Relaxed crystal structures

Cs4ICl3 (Im-3m), relaxed in r2SCAN+rVV10:
{"group": "Im-3m", "cell": {"a": 8.463}, "sites": [["Cs", "8c", 0.25, 0.25, 0.25], ["Cl", "6b", 0, 0.5, 0.5], ["I", "2a", 0, 0, 0]]}

Cs3MgICl4 (I4/mcm), relaxed in r2SCAN+rVV10:
{"group": "I4/mcm", "cell": {"a": 9.506, "c": 14.868}, "sites": [["Cs", "4a", 0, 0, 0.25], ["Cs", "8h", 0.6526, 0.1526, 0], ["Mg", "4b", 0, 0.5, 0.25], ["I", "4c", 0, 0, 0], ["Cl", "16l", 0.1396, 0.6396, 0.1561]]}

Cs3BrCl2 (P4/mmm), relaxed in r2SCAN+rVV10:
{"group": "P4/mmm", "cell": {"a": 4.141, "c": 12.451}, "sites": [["Br", "1a", 0, 0, 0], ["Cl", "2g", 0, 0, 0.3372], ["Cs", "2h", 0.5, 0.5, 0.1751], ["Cs", "1d", 0.5, 0.5, 0.5]]}

Cs3TlCl4 (Im-3m), relaxed in r2SCAN+rVV10:
{"group": "Im-3m", "cell": {"a": 8.032}, "sites": [["Cl", "8c", 0.25, 0.25, 0.25], ["Cs", "6b", 0, 0.5, 0.5], ["Tl", "2a", 0, 0, 0]]}

Cs3MgBrCl4 (I4/mcm), relaxed in r2SCAN+rVV10:
{"group": "I4/mcm", "cell": {"a": 9.25, "c": 14.702}, "sites": [["Cs", "4a", 0, 0, 0.25], ["Cs", "8h", 0.6582, 0.1582, 0], ["Mg", "4b", 0, 0.5, 0.25], ["Br", "4c", 0, 0, 0], ["Cl", "16l", 0.1431, 0.6431, 0.156]]}
